Relaxed structures: Al3Lu on amorphous ZrO2

The learned potential PET-MAD made the oxide and the electrode by melting and quenching. DFT then relaxed the atoms toward forces of 0.1 eV/Å.

A periodic stack of oxide and electrode (Al46Lu15O84Zr42), relaxed in r2SCAN:
187
Lattice="10.5 0 0 0 10.5 0 0 0 26.6545" pbc="T T T"
Zr 6.751 8.341 0.098
Zr 8.033 1.686 0.345
Zr 4.147 10.399 0.337
Zr 3.77 3.307 0.587
O 0.292 5.163 0.68
O 7.21 10.331 0.813
O 7.473 3.662 0.927
O 6.038 6.555 1.147
O 1.928 2.516 1.19
Zr 9.907 6.79 1.184
O 9.826 2.595 1.326
O 5.01 8.84 1.312
O 2.368 10.163 1.342
O 8.218 8.159 1.649
O 4.749 1.502 1.685
O 2.495 7.397 1.787
O 10.498 10.445 1.92
O 4.113 4.775 1.964
Zr 4.382 7.136 2.327
O 7.86 1.512 2.517
O 8.786 5.586 2.528
Zr 8.517 9.911 2.495
Zr 0.97 1.77 2.75
Zr 8.386 3.563 2.816
Zr 1.695 8.84 2.939
O 10.439 7.618 3.116
Zr 5.854 1.216 3.454
O 6.311 3.268 3.683
O 3.653 8.655 3.695
O 6.788 9.908 3.654
O 10.207 2.986 3.819
O 2.582 2.864 3.905
O 1.587 0.225 4.04
Zr 4.017 4.424 3.957
O 5.253 6.238 4.13
Zr 9.121 6.477 4.331
O 2.69 5.837 4.362
O 9.348 10.061 4.444
O 4.302 0.79 4.818
O 8.412 4.467 4.764
O 7.76 7.624 5.21
O 1.529 8.492 5.345
O 7.031 1.329 5.396
O 4.614 3.428 5.63
O 10.491 5.808 5.645
Zr 3.714 9.405 5.556
Zr 7.577 9.904 5.638
Zr 2.915 2.107 5.812
Zr 6.82 3.372 5.827
Zr 10.326 3.64 5.776
Zr 0.45 10.245 5.813
Zr 5.868 6.978 5.946
O 0.726 1.795 5.986
O 5.706 9.094 5.97
Zr 1.969 6.378 6.074
O 1.926 4.13 6.4
O 3.803 7.469 6.465
O 6.56 5.228 6.661
O 2.51 0.162 6.762
O 8.765 3.164 6.911
O 9.245 9.814 6.926
Al 3.074 4.364 7.986
Al 5.281 2.104 8.411
Al 5.901 5.003 8.457
Al 2.53 0.061 8.648
Al 9.112 9.19 8.613
Lu 3.867 7.158 8.726
Lu 8.225 3.126 8.933
Al 6.836 7.689 8.981
Al 5.114 9.845 9.316
Al 1.077 8.356 9.389
Al 1.683 2.71 9.452
Al 9.347 6.46 9.618
Al 7.435 0.466 9.818
Al 1.625 5.617 9.816
Lu 10.48 0.622 10.62
Al 5.882 2.836 10.836
Al 10.191 4.095 10.912
Al 3.631 1.42 10.988
Al 4.104 4.963 11.047
Al 3.183 9.174 11.146
Al 5.376 7.581 11.296
Al 8.494 8.596 11.289
Lu 7.347 5.371 11.541
Al 8.221 2.319 12.052
Al 1.769 2.92 12.196
Al 0.749 8.706 12.171
Lu 5.963 0.048 12.468
Al 9.688 6.827 13.147
Lu 2.143 5.946 13.188
Al 9.91 4.123 13.523
Al 7.123 7.862 13.458
Al 4.223 8.383 13.469
Lu 4.593 3.057 13.567
Lu 2.54 0.305 13.745
Lu 9.232 10.436 13.741
Al 5.24 5.912 13.798
Al 7.35 4.13 14.501
Al 0.902 8.525 14.82
Al 1.611 3.016 14.863
Al 6.906 1.613 15.242
Al 8.868 8.127 15.632
Al 3.202 7.504 15.684
Lu 5.922 9.274 15.765
Al 9.421 2.715 15.9
Al 3.405 4.725 16.028
Lu 0.32 5.722 15.996
Al 0.821 0.576 16.134
Al 7.087 6.198 16.106
Al 3.909 1.708 16.295
Al 8.635 10.493 16.927
Al 0.47 8.366 17.532
Al 5.03 7.1 17.694
Al 6.169 0.859 17.818
Lu 5.73 3.927 17.929
Lu 3.224 9.701 17.948
Lu 1.268 2.987 17.991
Al 9.036 4.597 18.012
Al 2.432 6.436 18.038
Lu 8.218 7.576 18.52
Al 8.519 2.211 18.553
Al 0.174 0.234 18.751
O 2.293 6.293 19.836
O 5.103 3.742 19.975
O 3.716 9.601 20.015
O 1.675 3.558 20.067
O 9.402 6.504 20.103
O 7.67 8.564 20.33
Zr 7.766 0.07 20.449
Zr 0.559 5.32 20.423
O 8.486 2.108 20.456
O 10.118 10.496 20.543
Zr 3.57 7.605 20.76
Zr 0.057 2.268 20.875
O 6.014 1.08 20.966
Zr 6.794 3.301 21.124
Zr 4.201 0.389 21.516
Zr 3.482 4.001 21.465
O 3.004 1.964 21.617
O 4.528 6.054 21.599
O 10.002 4.058 21.743
Zr 8.3 7.059 21.727
O 7.39 5.165 21.821
O 2.003 8.197 21.936
O 1.922 5.18 22.153
Zr 0.54 9.722 22.229
O 9.725 8.263 22.499
O 4.532 8.983 22.533
O 5.345 3.725 22.59
O 10.488 1.351 22.732
O 7.837 10.421 22.681
O 6.653 7.663 22.79
O 7.722 2.59 22.988
O 2.394 10.398 22.972
Zr 5.741 5.972 23.392
O 4.915 0.95 23.454
O 3.152 3.502 23.62
Zr 8.96 4.21 23.59
O 8.993 6.233 23.564
Zr 6.282 9.541 23.73
Zr 2.909 8.44 23.932
Zr 8.995 0.93 24.149
Zr 2.751 1.572 24.113
O 3.794 6.587 24.071
Zr 2.114 5.288 24.215
O 0.003 9.781 24.285
Zr 5.817 2.667 24.353
O 1.285 7.249 24.39
O 0.303 4.485 24.53
O 7.04 4.564 24.454
Zr 9.67 7.81 24.681
O 7.902 8.927 24.965
O 7.042 1.289 25.172
O 9.152 2.824 25.256
O 6.08 6.825 25.254
O 1.24 1.591 25.406
O 5.301 9.447 25.478
O 2.663 9.741 25.509
O 4.05 1.69 25.749
O 5.262 3.919 25.967
O 2.468 4.254 26.016
O 9.428 0.498 26.166
O 8.542 6.552 26.264
Zr 0.484 3.429 26.397
Zr 6.82 5.277 26.454
Zr 0.796 10.225 26.473
O 0.079 8.317 26.574

A periodic stack of oxide and electrode (Al46Lu15O84Zr42), relaxed in r2SCAN:
187
Lattice="10.5 0 0 0 10.5 0 0 0 25.7999" pbc="T T T"
O 8.834 4.15 0.122
Zr 6.192 6.261 0.244
Zr 1.934 5.554 0.252
O 0.599 0.647 0.427
Zr 7.565 2.563 0.418
Zr 1.914 2.198 0.595
O 4.118 6.565 0.669
O 8.324 0.714 0.767
O 5.761 1.615 0.783
O 6.29 4.254 1.072
O 1.83 7.489 1.093
O 6.413 8.981 1.193
O 7.947 6.541 1.357
O 2.55 4.118 1.732
O 9.139 9.007 1.749
O 3.297 1.267 1.846
Zr 4.643 3.302 1.851
O 0.301 5.554 1.989
Zr 5.154 0.072 2.073
Zr 9.79 0.66 2.204
O 3.746 9.034 2.162
O 8.496 2.732 2.311
Zr 8.843 4.87 2.257
O 0.827 2.08 2.519
Zr 0.339 7.821 2.524
O 5.805 6.815 2.744
Zr 3.701 7.149 2.785
Zr 7.405 8.118 2.848
O 0.79 9.825 2.889
O 5.364 1.976 3.174
O 6.624 10.018 3.442
Zr 1.376 4.019 3.546
Zr 2.29 0.612 3.598
O 4.658 4.44 3.561
O 7.445 4.63 3.832
O 9.235 7.217 3.755
O 1.837 7.444 3.795
O 9.924 4.06 3.979
O 9.115 0.862 4.141
O 2.724 2.558 4.202
O 4.008 0.139 4.538
Zr 8.404 2.74 4.536
Zr 6.005 5.824 4.73
O 4.164 6.866 4.757
O 6.935 7.921 4.879
Zr 4.653 2.747 4.983
O 1.964 4.987 5.091
O 6.674 1.823 5.387
O 1.457 0.317 5.465
Zr 6.791 10.255 5.452
Zr 2.292 6.806 5.803
Zr 8.793 7.446 5.863
O 5.202 4.465 6.088
O 8.613 9.558 6.185
O 9.515 2.367 6.26
O 7.58 5.89 6.311
O 0.332 7.414 6.272
Zr 10.207 0.427 6.461
Zr 3.248 10.428 6.603
O 3.797 1.964 6.705
O 3.098 8.424 6.845
O 5.43 10.004 6.85
Al 4.829 5.231 7.7
Al 9.33 2.725 8.059
Al 0.078 7.043 8.127
Lu 7.935 5.338 8.352
Al 6.78 2.288 8.623
Lu 3.465 2.682 8.616
Al 2.445 5.703 8.617
Al 3.284 8.203 8.672
Al 0.906 9.741 8.742
Al 5.548 10.162 8.688
Al 0.358 4.428 9.368
Al 5.604 7.118 9.533
Al 0.853 1.787 9.644
Lu 8.618 0.191 9.65
Al 5.516 4.183 10.032
Al 8.432 7.735 10.066
Lu 3.24 10.473 10.613
Lu 1.2 7.728 10.76
Al 5.875 1.201 10.902
Al 7.793 3.119 11.081
Al 9.505 5.695 11.327
Lu 2.91 4.832 11.411
Al 6.462 9.063 11.465
Al 0.299 0.069 11.665
Al 4.062 7.814 11.981
Lu 6.556 5.845 12.1
Lu 10.389 3.059 12.397
Al 8.178 0.722 12.51
Al 5.021 3.065 12.595
Al 2.469 1.665 13.011
Lu 9.141 8.307 13.109
Al 2.02 9.266 13.207
Al 0.907 6.184 13.258
Lu 4.984 0 13.788
Al 8.877 5.376 13.992
Al 2.33 4.163 14.146
Al 10.374 0.646 14.3
Al 6.226 7.811 14.276
Lu 7.484 2.814 14.465
Al 5.2 4.967 14.619
Lu 3.324 7.172 14.929
Al 7.751 10.079 15.037
Al 4.329 2.48 15.216
Al 10.385 3.797 15.516
Al 1.816 1.882 15.805
Al 2.188 9.719 15.904
Al 0.459 6.419 16.047
Al 8.252 7.123 16.046
Al 9.98 9.122 16.181
Al 6.14 1.059 16.487
Al 9.259 1.639 16.646
Al 5.194 9.046 16.621
Al 5.908 3.725 16.961
Lu 2.956 4.593 17.01
Al 5.71 6.441 17.092
Lu 8.653 4.614 17.837
Al 2.789 7.916 17.828
Al 7.756 9.203 17.843
Al 0.676 0.21 17.909
Al 0.828 2.867 18.131
Lu 3.689 0.832 18.286
O 8.071 0.208 18.9
O 5.771 6.542 18.967
O 3.217 5.109 19.121
Zr 6.733 1.784 19.201
O 8.305 3.092 19.343
O 1.616 7.391 19.291
O 4.723 2.577 19.631
Zr 5.122 4.708 19.626
O 7.778 8.355 19.551
O 0.369 10.086 19.617
Zr 5.454 8.496 19.74
Zr 1.336 5.399 19.83
O 5.408 0.076 19.874
O 9.562 5.528 19.852
O 0.481 3.329 19.986
O 2.87 0.311 20.345
Zr 1.988 8.931 20.628
Zr 8.971 9.916 20.572
Zr 1.027 1.44 20.759
Zr 9.144 3.705 21.021
O 7.222 4.898 21.048
Zr 8.159 6.767 20.961
O 3.889 8.111 21.042
O 9.34 1.453 21.265
Zr 4.39 1.434 21.379
O 6.495 2.171 21.503
O 9.6 8.165 21.476
O 2.551 2.388 21.606
O 2.129 5.112 21.67
O 4.762 5.18 21.688
O 6.413 7.661 21.683
O 7.564 10.038 22.02
O 0.877 10.28 22.146
O 1.684 7.604 22.214
Zr 3.481 6.559 22.474
O 0.342 3.504 22.697
O 9.262 6 22.731
Zr 6.197 4.08 22.794
O 4.766 0.149 22.929
O 8.291 3.535 22.935
Zr 7.87 1.315 22.992
O 4.428 2.869 23.067
Zr 6.013 8.928 23.225
Zr 2.336 3.566 23.287
Zr 0.021 7.623 23.346
O 4.292 7.903 23.922
O 9.469 1.411 24.146
Zr 9.791 4.473 24.14
Zr 0.63 0.217 24.183
O 2.896 5.43 24.173
O 2.233 1.536 24.306
O 6.607 2.472 24.32
O 6.185 5.304 24.323
O 9.579 9.103 24.356
O 6.888 10.454 24.421
O 1.664 8.92 24.559
Zr 4.772 1.442 24.674
O 6.969 7.829 24.706
O 0.292 6.207 24.814
O 1.077 3.773 25.222
Zr 3.272 8.539 25.635
O 3.774 2.971 25.661
Zr 8.027 9.326 25.706
O 4.26 10.233 25.699

A periodic stack of oxide and electrode (Al46Lu15O84Zr42), relaxed in r2SCAN:
187
Lattice="10.5 0 0 0 10.5 0 0 0 26.05" pbc="T T T"
O 4.787 2.87 0.037
Zr 7.264 5.985 0.266
Zr 3.789 7.764 0.366
Zr 9.115 9.332 0.374
O 2.836 0.83 0.547
O 5.045 9.403 0.559
Zr 10.081 4.303 0.697
O 8.793 2.567 0.821
O 1.372 3.055 0.876
O 5.377 6.582 0.904
O 2.067 8.627 1.006
Zr 6.694 2.677 1.12
O 0.223 0.288 1.161
O 7.591 8.091 1.157
O 1.018 5.457 1.411
O 10.082 8.174 1.706
O 5.548 1.154 1.774
O 6.54 4.614 1.768
O 3.499 4.426 1.881
O 8.687 5.698 1.93
O 8.185 10.486 1.911
Zr 6.25 9.778 2.227
Zr 2.114 10.337 2.187
Zr 1.281 7.125 2.427
O 3.509 7.262 2.484
Zr 9.582 1.521 2.59
Zr 4.838 5.599 2.718
O 10.042 3.602 2.795
Zr 1.807 3.712 3.039
O 7.639 2.416 3.144
Zr 8.554 7.564 3.061
O 4.008 9.979 3.181
O 1.153 1.378 3.289
Zr 7.985 4.433 3.516
O 6.44 8.253 3.59
O 1.642 8.91 3.691
O 3.443 2.625 3.772
O 2.021 5.584 3.893
O 10.388 6.941 3.923
O 5.891 4.349 3.984
O 6.422 0.324 4.234
Zr 4.402 1.124 4.533
Zr 3.665 8.123 4.459
O 9.5 1.345 4.643
O 7.993 6.19 4.573
O 8.807 8.908 4.624
O 4.584 6.337 4.705
O 1.115 3.518 5.064
Zr 7.568 1.799 5.293
Zr 0.196 8.423 5.351
Zr 0.967 1.56 5.488
O 8.005 3.784 5.517
Zr 6.856 9.113 5.529
O 2.819 0.616 5.649
O 5.538 2.336 5.782
Zr 5.116 4.401 5.819
O 4.744 9.238 5.807
Zr 1.362 5.463 5.917
O 2.236 7.797 5.893
O 0.465 10.207 6.355
O 3.237 4.626 6.482
O 7.743 0.197 6.567
Zr 8.303 5.776 6.617
O 10.114 4.856 6.816
O 7.395 7.762 6.891
O 6.302 5.293 7.12
Lu 2.79 9.584 7.251
Lu 9.48 0.088 7.896
Al 2.968 4.088 8.242
Al 10.234 7.695 8.483
Lu 0.052 4.04 8.715
Al 7.534 8.223 8.675
Al 1.87 1.623 8.773
Al 2.294 6.872 8.834
Lu 5.469 5.645 9.057
Al 5.111 8.595 9.453
Al 4.879 2.705 9.654
Al 6.726 0.59 9.912
Al 8.478 6.044 9.904
Al 1.181 9.574 9.905
Al 3.795 0.233 10.164
Al 10.147 1.533 10.335
Al 2.354 5.105 10.725
Al 0.419 6.946 11.038
Lu 7.612 3.4 11.071
Lu 8.861 9.289 11.383
Al 6.329 6.909 11.642
Lu 3.261 7.931 11.574
Al 0.023 4.136 11.734
Lu 2.342 2.278 11.756
Al 4.662 4.573 11.858
Al 5.767 9.606 12.092
Al 5.433 1.825 12.338
Al 8.733 5.91 12.55
Al 1.072 9.924 12.675
Al 10.11 1.623 12.87
Al 7.74 2.071 13.738
Lu 2.119 5.571 13.703
Al 10.338 7.516 13.914
Al 7.693 7.91 13.965
Lu 3.677 0.227 14.05
Al 3.826 3.231 14.131
Al 4.909 7.887 14.148
Lu 6.384 5.035 14.231
Lu 9.737 4.106 14.69
Al 6.597 10.222 14.667
Al 1.431 2.167 14.84
Al 2.074 8.426 14.788
Lu 9.648 10.266 15.037
Al 5.734 2.181 15.464
Al 8.3 2.206 16.395
Al 3.894 6.654 16.354
Al 2.718 4.346 16.478
Al 0.631 5.914 16.526
Al 6.489 7.173 16.528
Al 9.153 7.67 16.483
Al 1.771 10.47 16.648
Al 3.485 1.852 16.809
Al 5.522 4.589 17.038
Lu 4.607 9.603 17.125
Al 8.273 5.112 17.203
Al 7.533 9.764 17.242
Al 1.894 7.908 17.65
Lu 0.584 2.892 17.901
Al 10.022 0.039 18.034
Al 5.895 2.092 18.054
Al 8.291 1.964 18.931
O 8.141 5.355 19.02
O 4.366 9.441 19.285
O 2.014 7.726 19.474
O 2.545 2.623 19.605
O 0.457 4.514 19.621
O 10.307 9.761 19.626
Zr 3.498 0.858 19.77
Zr 6.163 5.536 19.831
O 4.034 5.828 19.763
Zr 2.465 4.551 19.887
O 5.997 7.571 19.95
O 7.829 0.619 20.253
Zr 6.329 9.619 20.274
O 8.61 2.981 20.478
Zr 3.918 7.724 20.477
Zr 9.259 5.054 20.689
O 5.211 0.952 20.936
Zr 0.701 8.469 20.879
Zr 9.894 0.995 20.987
O 5.586 3.981 21.118
O 2.351 10.264 21.082
Zr 6.726 2.261 21.292
O 10.062 6.921 21.519
O 7.45 5.644 21.553
O 0.672 2.225 21.826
O 4.793 9.067 21.82
O 2.349 4.784 21.92
O 2.368 7.853 22.142
O 7.339 9.026 22.1
O 10.347 9.814 22.169
O 4.834 6.559 22.3
O 8.455 1.261 22.672
O 9.62 4.55 22.716
Zr 3.045 9.76 22.982
Zr 0.985 3.688 23.07
Zr 6.075 4.971 23.065
O 6.825 3.081 23.152
Zr 8.742 9.827 23.415
Zr 3.116 6.24 23.487
Zr 5.926 8.429 23.514
Zr 9.818 6.441 23.697
O 4.702 0.004 23.938
O 1.108 5.76 23.946
O 4.303 4.657 24.038
O 1.758 0.093 24.194
O 6.752 6.602 24.274
O 3.873 8.099 24.301
Zr 8.24 2.396 24.522
O 2.252 2.844 24.465
O 9.73 8.327 24.531
O 7.28 9.288 24.732
O 10.246 3.081 24.82
O 9.456 0.527 25.014
O 7.284 4.096 25.433
Zr 0.979 1.371 25.501
O 6.803 1.385 25.503
O 9.259 5.769 25.491
O 3.005 6.062 25.619
Zr 4.753 0.807 25.772
Zr 3.204 4.01 25.893
